Relaxed structures from a DFT study of Na on Ga's site at the threading screw (c-type) dislocation in GaN (P63mc)

They can include metastable forms and reference structures, such as a clean host or a free molecule. Learned potentials proposed many of the starting structures, and made any amorphous part.

The defect in the dipole's cell (Ga335N336Na), relaxed in r2SCAN:
672
Lattice="17.5781 -19.2567 2.5678 20.6375 19.2567 -2.5087 0 0 10.3674" pbc="T T T"
N 15.384 13.291 -1.396
N 16.969 10.528 -1.343
N 23.316 10.561 -1.301
N 24.896 13.333 -1.289
N 20.145 10.544 -1.245
N 18.558 13.299 -1.194
N 21.726 13.321 -1.162
N 20.123 16.081 -0.953
N 23.294 16.095 -0.991
Ga 13.752 8.695 -0.921
Ga 26.517 8.742 -0.876
Ga 15.35 11.448 -0.804
Ga 15.345 5.948 -0.662
Ga 24.923 5.988 -0.671
Ga 16.943 8.699 -0.687
Ga 23.33 8.728 -0.664
Ga 24.923 11.483 -0.727
Ga 20.138 8.712 -0.6
Ga 18.541 11.451 -0.622
Ga 21.732 11.47 -0.597
Ga 16.947 14.196 -0.581
Ga 18.543 5.961 -0.513
Ga 21.735 5.975 -0.514
Ga 20.129 14.212 -0.463
Ga 23.32 14.225 -0.509
Ga 23.332 3.24 -0.352
Ga 16.955 3.212 -0.331
Ga 20.147 3.222 -0.284
N 4.248 3.241 -0.248
Ga 18.523 16.957 -0.248
Ga 21.704 16.967 -0.227
Ga 12.197 0.464 0.019
Ga 15.385 0.468 -0.011
Ga 18.57 0.47 -0.001
Ga 21.748 0.481 0.002
N 7.495 3.229 0.059
N 32.818 3.225 0.101
N 9.262 0.39 0.234
Ga 2.631 2.288 0.235
Ga 23.385 -2.27 0.369
Ga 5.826 2.287 0.355
Ga 34.464 2.26 0.413
N 28.275 -3.169 0.475
Ga 13.824 -2.28 0.482
N 9.053 5.946 0.5
N 31.239 5.973 0.512
Ga 26.584 -2.267 0.606
Ga 31.244 2.245 0.72
N 29.59 3.237 0.687
N 10.62 8.697 0.691
Ga 24.982 -5.023 0.774
N 8.947 -3.142 0.779
N 10.74 3.212 0.806
N 29.66 8.734 0.755
N 7.43 -5.92 0.925
Ga 12.244 -5.017 0.913
Ga 10.633 -2.24 0.94
Ga 9.05 2.385 0.871
Ga 7.393 5.03 0.872
Ga 32.882 5.026 0.898
N 12.222 5.94 0.968
N 28.069 5.971 0.959
N 13.793 8.69 1.034
Ga 26.57 -7.787 1.073
N 31.399 -3.182 1.142
Ga 8.986 7.774 1.147
N 26.486 8.734 1.079
N 15.393 11.428 1.149
Ga 10.652 -7.762 1.153
Ga 28.159 -5.012 1.176
N 24.901 11.497 1.228
N 5.814 -3.161 1.318
N 26.521 3.152 1.341
N 15.374 5.916 1.294
N 24.912 5.946 1.283
N 16.967 8.679 1.267
N 23.319 8.715 1.29
N 18.562 11.444 1.33
Ga 29.743 -7.794 1.441
Ga 9.063 -4.979 1.368
N 13.801 3.135 1.435
Ga 10.583 5.022 1.389
Ga 29.72 5.034 1.357
N 18.555 5.928 1.442
N 21.737 5.94 1.44
N 20.145 8.696 1.354
N 21.73 11.475 1.356
N 16.994 14.185 1.37
N 23.311 14.253 1.446
Ga 7.477 -7.763 1.507
N 34.548 -3.193 1.499
Ga 29.762 -2.244 1.542
Ga 12.164 7.782 1.533
N 20.143 14.232 1.49
N 28.346 0.323 1.61
N 16.974 3.163 1.626
N 23.343 3.175 1.604
Ga 28.116 7.812 1.563
Ga 13.758 10.529 1.641
Ga 31.338 -5.043 1.685
N 7.163 -0.368 1.666
N 20.158 3.175 1.671
Ga 26.523 10.571 1.724
N 18.553 16.993 1.707
N 21.719 17.004 1.727
Ga 5.875 -5.026 1.788
N 4.166 -0.388 1.807
N 32.929 -0.402 1.848
Ga 28.178 2.299 1.849
Ga 26.54 5.048 1.822
Ga 15.348 7.778 1.835
Ga 15.374 13.246 1.834
Ga 7.395 -2.25 1.892
N 1.028 -0.407 1.852
N 36.083 -0.412 1.903
N 15.414 0.395 1.945
N 24.98 0.401 1.916
Ga 13.752 5.025 1.864
Ga 24.935 7.807 1.853
Ga 16.954 10.52 1.888
Ga 23.337 10.558 1.928
Ga 24.929 13.321 1.939
N 12.251 0.29 1.974
N 18.589 0.417 1.954
N 21.775 0.422 1.957
Ga 18.547 7.786 1.993
Ga 21.743 7.799 2
Ga 20.147 10.536 1.986
Ga 18.556 13.266 2.037
Ga 32.94 -2.316 2.13
N 29.548 -0.327 2.052
Ga 12.228 2.22 2.051
Ga 16.951 5.039 2.093
Ga 23.343 5.054 2.081
Ga 21.737 13.301 2.068
Ga 4.247 -2.276 2.189
N 2.619 2.354 2.191
Ga 20.148 5.048 2.157
Ga 23.323 16.059 2.237
N 15.395 -16.026 2.32
N 18.61 -16.021 2.257
N 17.016 -2.336 2.275
N 20.206 -2.328 2.253
N 23.407 -2.331 2.326
Ga 8.805 0.346 2.309
Ga 15.38 2.288 2.313
Ga 24.951 2.305 2.266
N 5.805 2.382 2.304
Ga 20.131 16.043 2.277
N 13.837 -2.36 2.433
Ga 18.564 2.299 2.39
Ga 21.754 2.306 2.385
N 34.443 2.356 2.371
N 17.003 -13.288 2.517
N 20.213 -13.284 2.515
N 18.613 -5.07 2.483
N 21.809 -5.067 2.527
N 18.61 -10.548 2.613
N 17.013 -7.81 2.636
N 20.212 -7.808 2.617
N 15.419 -5.078 2.587
N 26.635 -2.372 2.573
Ga 2.601 0.464 2.591
Ga 5.716 0.476 2.586
N 13.799 -13.282 2.691
N 23.425 -13.291 2.692
N 15.408 -10.546 2.7
N 21.815 -10.548 2.685
N 25.003 -5.065 2.728
Ga 17.003 -0.453 2.695
Ga 26.534 -0.473 2.726
Ga 20.178 -0.447 2.692
Ga 23.36 -0.443 2.709
Ga 34.506 0.443 2.67
Ga 31.409 0.452 2.705
Ga 37.659 0.453 2.665
N 31.233 2.356 2.723
Ga 17.013 -16.975 2.808
N 13.814 -7.812 2.805
N 23.411 -7.807 2.751
Ga 13.844 -0.458 2.751
N 8.965 2.272 2.828
N 7.423 5.06 2.826
N 25.015 -10.557 2.913
N 12.204 -10.532 2.932
N 12.233 -5.088 2.866
N 10.679 -2.42 2.9
N 32.849 5.074 2.854
N 26.597 -7.814 3.028
Ga 18.612 -3.202 2.974
Ga 21.794 -3.196 3.005
Ga 4.201 3.212 2.979
Ga 15.423 -14.231 3.148
Ga 18.608 -14.223 3.068
Ga 21.793 -14.222 3.15
N 10.611 -7.767 3.11
N 28.187 -5.1 3.13
Ga 15.442 -3.208 3.067
Ga 10.716 -0.533 3.107
N 9.031 7.764 3.105
Ga 17.018 -11.472 3.249
Ga 20.202 -11.468 3.244
Ga 17.027 -5.959 3.206
Ga 20.205 -5.955 3.18
Ga 24.983 -3.187 3.174
Ga 18.614 -8.714 3.261
Ga 21.795 -8.712 3.322
Ga 23.384 -5.952 3.304
N 9.011 -4.989 3.329
Ga 7.376 3.179 3.272
Ga 32.862 3.185 3.266
N 29.648 4.996 3.323
Ga 13.834 -11.463 3.41
Ga 23.384 -11.472 3.402
Ga 15.433 -8.715 3.352
N 29.785 -7.812 3.397
Ga 13.853 -5.97 3.39
Ga 12.301 -3.238 3.367
N 10.627 4.97 3.35
Ga 24.971 -8.721 3.534
N 7.435 -7.752 3.464
N 29.891 -2.556 3.461
N 12.204 7.749 3.491
N 28.073 7.79 3.518
Ga 12.241 -8.699 3.585
Ga 26.548 -5.974 3.598
N 31.414 -5.107 3.632
N 13.788 10.522 3.597
Ga 10.656 -11.462 3.707
Ga 10.655 -5.929 3.734
N 5.846 -4.978 3.746
Ga 28.171 -3.282 3.695
Ga 8.979 5.923 3.725
Ga 31.293 5.941 3.74
N 26.49 10.564 3.679
N 27.993 2.212 3.8
N 13.796 4.984 3.822
N 26.471 5.023 3.776
N 15.377 7.76 3.791
N 24.902 7.795 3.807
N 16.965 10.53 3.842
N 15.37 13.296 3.788
Ga 9.065 -8.69 3.914
Ga 28.15 -8.722 3.864
N 7.43 -2.169 3.85
Ga 29.707 3.136 3.919
N 18.555 7.776 3.946
Ga 10.573 8.695 3.919
N 20.147 10.54 3.939
N 23.318 10.557 3.882
N 24.898 13.329 3.895
Ga 29.75 -5.983 4.027
Ga 9.079 -3.162 3.984
N 12.241 2.177 3.996
Ga 10.563 3.136 3.998
N 16.968 5.01 4.047
N 23.311 5.034 4.033
N 21.731 7.788 3.953
Ga 29.704 8.722 3.981
N 18.561 13.286 3.99
N 21.727 13.319 4.022
N 33.022 -2.363 4.06
N 4.257 -2.23 4.145
Ga 29.728 -0.785 4.133
N 20.142 5.025 4.11
Ga 7.478 -5.926 4.152
N 24.879 2.273 4.216
Ga 12.154 5.929 4.196
Ga 28.116 5.96 4.165
N 20.124 16.077 4.231
N 23.296 16.093 4.193
N 15.382 2.247 4.267
N 18.558 2.264 4.344
N 21.728 2.273 4.338
Ga 13.75 8.695 4.263
Ga 26.523 8.729 4.304
Ga 31.39 -3.311 4.39
Ga 15.342 11.45 4.378
Ga 5.896 -3.173 4.543
N 2.651 0.505 4.542
N 5.851 0.538 4.518
Ga 15.344 5.948 4.521
Ga 24.927 5.98 4.509
Ga 16.941 8.7 4.496
Ga 23.332 8.724 4.519
Ga 24.925 11.478 4.455
N 16.973 -0.491 4.649
N 20.149 -0.485 4.645
N 31.325 0.132 4.573
N 34.531 0.511 4.601
N 37.686 0.497 4.617
Ga 26.52 3.235 4.559
Ga 20.139 8.71 4.584
Ga 18.543 11.444 4.563
Ga 21.733 11.467 4.586
Ga 16.947 14.175 4.611
Ga 34.551 -3.277 4.741
N 13.774 -0.508 4.707
N 23.296 -0.486 4.658
N 26.368 -0.501 4.665
Ga 13.741 3.199 4.657
Ga 18.541 5.962 4.671
Ga 21.735 5.974 4.669
Ga 20.128 14.21 4.72
Ga 23.321 14.223 4.675
N 17.003 -16.912 4.767
Ga 23.326 3.241 4.829
N 18.594 -3.227 4.928
Ga 7.506 -0.401 4.904
Ga 27.99 0.471 4.889
N 4.25 3.243 4.936
Ga 16.951 3.213 4.852
Ga 20.142 3.225 4.899
Ga 18.513 16.958 4.923
N 18.606 -14.173 5.022
N 15.39 -3.231 5.023
N 21.792 -3.228 4.96
Ga 32.993 -0.598 5.028
Ga 4.259 -0.447 5.041
Ga 21.703 16.967 4.956
N 15.408 -14.179 5.104
N 21.802 -14.166 5.103
N 20.208 -5.966 5.134
N 24.991 -3.23 5.132
Ga 1.061 -0.458 5.083
N 10.463 -0.404 5.087
Ga 24.856 0.51 5.149
N 17.007 -11.441 5.203
N 20.209 -11.438 5.197
N 18.609 -8.703 5.214
N 17.004 -5.965 5.16
Ga 36.093 -0.466 5.152
Ga 12.196 0.463 5.203
Ga 15.381 0.468 5.173
Ga 18.56 0.471 5.182
Ga 21.724 0.481 5.183
N 7.496 3.231 5.243
N 32.823 3.292 5.248
N 15.405 -8.701 5.306
N 21.813 -8.707 5.276
N 13.795 -5.96 5.346
N 23.411 -5.97 5.26
N 12.165 -3.204 5.33
N 23.411 -11.45 5.356
N 13.806 -11.438 5.364
N 9.263 0.391 5.417
Ga 2.632 2.289 5.419
Ga 18.599 -16.051 5.485
N 12.199 -8.699 5.542
N 25.012 -8.723 5.491
Ga 17.003 -2.283 5.504
Ga 20.186 -2.28 5.481
Ga 5.828 2.288 5.539
Ga 15.414 -16.062 5.556
N 26.606 -5.972 5.558
Ga 23.365 -2.27 5.551
Ga 34.449 2.25 5.599
Ga 17.015 -13.302 5.746
Ga 20.195 -13.297 5.745
N 10.608 -11.466 5.667
N 10.59 -5.932 5.694
Ga 18.608 -5.035 5.713
N 28.196 -3.211 5.65
Ga 13.822 -2.281 5.666
N 9.054 5.951 5.684
N 31.231 5.98 5.706
Ga 18.609 -10.545 5.843
N 28.195 -8.733 5.822
Ga 20.203 -7.79 5.847
Ga 15.425 -5.036 5.817
Ga 21.792 -5.034 5.757
Ga 26.532 -2.262 5.78
Ga 13.839 -13.298 5.902
Ga 23.377 -13.304 5.918
Ga 15.428 -10.543 5.927
Ga 21.793 -10.546 5.914
N 9.021 -8.698 5.871
Ga 17.02 -7.789 5.866
N 29.514 3.28 5.879
N 10.621 8.706 5.876
N 29.653 8.742 5.939
Ga 13.833 -7.788 6.035
Ga 23.387 -7.792 5.981
N 29.78 -5.963 5.985
Ga 24.969 -5.03 5.958
N 8.947 -3.144 5.963
N 10.74 3.214 5.99
Ga 24.978 -10.558 6.142
N 7.43 -5.923 6.109
Ga 12.242 -5.019 6.097
Ga 10.632 -2.24 6.124
Ga 9.05 2.386 6.056
Ga 7.395 5.032 6.056
Ga 32.929 5.113 6.098
N 28.022 6.009 6.122
Ga 12.24 -10.542 6.157
Ga 31.294 2.822 6.239
N 12.222 5.945 6.152
N 13.792 8.698 6.218
Ga 10.65 -7.766 6.336
Ga 26.564 -7.794 6.26
N 31.32 -3.152 6.33
Ga 8.988 7.779 6.331
N 26.473 8.749 6.259
N 15.387 11.446 6.332
Ga 28.136 -5.025 6.365
N 24.895 11.504 6.41
N 5.815 -3.162 6.502
N 26.471 3.193 6.521
N 15.371 5.92 6.478
N 24.892 5.964 6.465
N 16.963 8.687 6.45
N 20.138 8.704 6.538
N 23.311 8.724 6.473
N 18.554 11.459 6.516
N 21.724 11.481 6.54
Ga 29.738 -7.796 6.624
Ga 9.062 -4.981 6.552
N 13.799 3.137 6.618
Ga 10.583 5.024 6.572
Ga 29.655 5.123 6.551
N 18.55 5.933 6.625
N 21.726 5.949 6.623
N 16.974 14.221 6.565
N 23.307 14.256 6.629
Ga 7.477 -7.767 6.69
N 34.546 -3.239 6.694
Ga 29.629 -2.245 6.719
Ga 12.164 7.787 6.717
Ga 28.099 7.838 6.748
N 20.136 14.237 6.674
N 7.165 -0.369 6.849
N 16.97 3.166 6.809
N 23.319 3.191 6.786
Ga 13.756 10.538 6.825
Ga 31.318 -5.028 6.856
N 33.111 -0.522 6.921
N 27.995 0.384 6.878
Na 31.171 0.405 6.89
N 20.148 3.18 6.855
Ga 26.517 10.581 6.908
N 18.545 17 6.881
N 21.711 17.005 6.911
Ga 5.875 -5.028 6.972
N 1.042 -0.407 7.037
N 4.171 -0.388 6.991
Ga 28.096 2.323 7.027
Ga 13.751 5.028 7.048
Ga 26.512 5.071 7.007
Ga 15.346 7.783 7.019
Ga 24.925 7.819 7.037
Ga 15.364 13.265 7.019
Ga 7.395 -2.25 7.075
N 36.117 -0.408 7.102
N 15.409 0.396 7.128
N 18.577 0.419 7.138
N 21.744 0.428 7.141
N 24.89 0.429 7.108
Ga 16.948 10.529 7.071
Ga 23.331 10.564 7.112
Ga 24.925 13.326 7.123
N 12.249 0.291 7.158
Ga 12.227 2.221 7.235
Ga 18.543 7.791 7.177
Ga 21.736 7.806 7.184
Ga 20.14 10.546 7.17
Ga 18.542 13.286 7.221
Ga 32.94 -2.31 7.319
N 29.114 -0.37 7.318
Ga 16.948 5.042 7.276
Ga 20.141 5.053 7.341
Ga 23.33 5.066 7.264
Ga 21.73 13.305 7.251
N 18.61 -16.02 7.441
Ga 4.248 -2.277 7.373
N 20.2 -2.326 7.438
Ga 24.918 2.325 7.449
N 2.622 2.355 7.375
Ga 23.317 16.062 7.42
N 15.388 -16.023 7.514
N 17.013 -2.336 7.459
N 23.394 -2.325 7.511
Ga 8.806 0.346 7.493
Ga 15.378 2.289 7.497
N 5.807 2.382 7.488
Ga 20.12 16.048 7.457
N 13.835 -2.359 7.617
Ga 18.558 2.301 7.574
Ga 21.741 2.311 7.568
N 34.431 2.341 7.555
N 17.007 -13.285 7.7
N 20.215 -13.283 7.699
N 18.613 -5.07 7.667
N 21.809 -5.067 7.711
N 18.612 -10.546 7.796
N 17.015 -7.807 7.819
N 20.214 -7.807 7.801
N 15.419 -5.077 7.771
N 26.608 -2.33 7.758
Ga 34.462 0.406 7.842
Ga 2.607 0.464 7.775
Ga 5.719 0.476 7.77
N 13.821 -13.251 7.86
N 23.428 -13.288 7.876
N 15.415 -10.537 7.881
N 21.818 -10.546 7.869
N 23.414 -7.803 7.935
N 25.006 -5.054 7.914
Ga 13.842 -0.457 7.935
Ga 16.997 -0.452 7.88
Ga 20.164 -0.446 7.878
Ga 23.323 -0.436 7.893
Ga 26.454 -0.43 7.879
Ga 37.67 0.453 7.85
Ga 17.013 -16.975 7.993
N 13.815 -7.81 7.989
N 12.232 -5.087 8.049
N 8.966 2.273 8.012
N 31.201 2.525 8.047
N 7.424 5.061 8.01
N 32.874 5.097 8.048
N 12.204 -10.528 8.115
N 25.02 -10.548 8.098
N 10.678 -2.419 8.084
N 26.608 -7.787 8.216
Ga 18.609 -3.202 8.158
Ga 21.79 -3.195 8.188
Ga 4.202 3.213 8.162
Ga 15.43 -14.227 8.333
Ga 18.611 -14.222 8.252
Ga 21.796 -14.22 8.334
N 10.61 -7.765 8.294
N 28.211 -5.018 8.328
Ga 15.44 -3.208 8.251
Ga 10.716 -0.533 8.291
N 9.034 7.767 8.289
Ga 17.022 -11.469 8.433
Ga 20.205 -11.466 8.428
Ga 18.615 -8.712 8.444
Ga 17.027 -5.957 8.39
Ga 20.206 -5.954 8.363
Ga 24.984 -3.176 8.354
Ga 15.436 -8.709 8.536
Ga 21.798 -8.709 8.506
Ga 23.388 -5.947 8.488
N 9.01 -4.987 8.513
Ga 7.377 3.18 8.455
Ga 32.892 3.192 8.525
N 10.629 4.971 8.534
N 29.614 5.097 8.498
Ga 23.387 -11.467 8.586
Ga 13.845 -11.44 8.596
N 29.785 -7.791 8.581
N 7.432 -7.748 8.648
Ga 13.853 -5.969 8.573
Ga 12.3 -3.237 8.551
Ga 24.98 -8.708 8.718
N 29.953 -2.361 8.706
N 12.206 7.75 8.674
N 28.062 7.819 8.704
Ga 12.241 -8.694 8.768
Ga 26.568 -5.936 8.781
N 31.408 -5.063 8.808
N 13.793 10.524 8.781
Ga 10.652 -11.442 8.895
Ga 10.654 -5.927 8.918
N 5.843 -4.976 8.93
Ga 28.214 -3.178 8.892
Ga 8.98 5.925 8.908
Ga 31.302 5.962 8.92
N 26.486 10.575 8.863
Ga 28.153 -8.711 9.048
N 7.428 -2.168 9.034
N 28.016 2.281 8.977
N 13.798 4.985 9.005
N 26.472 5.045 8.964
N 15.379 7.76 8.974
N 24.899 7.802 8.992
Ga 9.063 -8.682 9.099
Ga 29.974 -0.491 9.073
Ga 29.706 3.257 9.095
N 18.556 7.775 9.13
N 21.73 7.789 9.137
Ga 10.575 8.697 9.103
Ga 29.754 -5.958 9.211
Ga 9.077 -3.161 9.168
N 12.243 2.178 9.18
Ga 10.565 3.137 9.182
N 16.969 5.01 9.231
N 23.312 5.034 9.218
Ga 29.704 8.731 9.166
Ga 7.476 -5.923 9.336
N 4.253 -2.23 9.329
N 32.98 -2.243 9.286
N 20.144 5.023 9.294
N 24.895 2.282 9.403
Ga 12.155 5.93 9.379
Ga 28.105 6 9.372
N 15.385 2.247 9.451
N 18.563 2.264 9.528
N 21.737 2.272 9.522
Ga 31.4 -3.278 9.577
Ga 5.893 -3.171 9.727
N 2.642 0.504 9.728
N 5.848 0.537 9.703
N 16.98 -0.489 9.834
N 20.167 -0.482 9.832
N 23.34 -0.48 9.849
N 26.496 -0.453 9.845
N 34.459 0.497 9.815
N 37.664 0.497 9.806
Ga 13.743 3.199 9.841
Ga 26.516 3.265 9.752
N 17.009 -16.911 9.95
Ga 34.521 -3.218 9.915
N 13.777 -0.506 9.891
Ga 28.011 0.633 10.048
N 18.6 -3.225 10.113
N 21.807 -3.222 10.145
Ga 7.504 -0.401 10.088
N 31.181 0.501 10.061
N 18.609 -14.171 10.206
N 15.393 -3.229 10.207
Ga 32.835 -0.461 10.241
Ga 4.254 -0.447 10.225
N 15.41 -14.179 10.287
N 21.804 -14.164 10.287
N 17.007 -5.963 10.344
N 20.213 -5.963 10.318
N 25.027 -3.211 10.318
Ga 1.048 -0.458 10.265
Ga 36.061 -0.469 10.312
N 10.464 -0.403 10.271
Ga 24.909 0.511 10.325
N 17.009 -11.44 10.387
N 20.211 -11.436 10.381
N 18.612 -8.701 10.398
N 23.422 -5.962 10.444
N 13.813 -11.428 10.549
N 23.413 -11.448 10.54
N 15.408 -8.696 10.49
N 21.817 -8.703 10.46
N 13.797 -5.957 10.53
N 12.167 -3.202 10.514
Ga 15.409 -16.07 10.726
Ga 18.601 -16.049 10.668
N 12.202 -8.692 10.724
N 25.019 -8.716 10.674
N 26.625 -5.955 10.739
Ga 17.007 -2.282 10.688
Ga 20.195 -2.279 10.665
N 10.613 -11.446 10.849
Ga 17.017 -13.303 10.929
Ga 20.197 -13.295 10.929
N 10.591 -5.929 10.877
Ga 18.612 -5.033 10.897
Ga 21.798 -5.031 10.94
Ga 18.611 -10.544 11.027
N 28.201 -8.729 11.005
Ga 20.206 -7.788 11.031
Ga 15.427 -5.034 11.001
Ga 13.854 -13.285 11.104
Ga 23.379 -13.302 11.102
Ga 15.434 -10.537 11.114
Ga 21.795 -10.543 11.098
N 9.021 -8.69 11.055
Ga 17.023 -7.786 11.05
Ga 13.836 -7.784 11.22
Ga 23.392 -7.788 11.164
N 29.799 -5.959 11.167
Ga 24.981 -10.555 11.325
Ga 12.246 -10.533 11.343
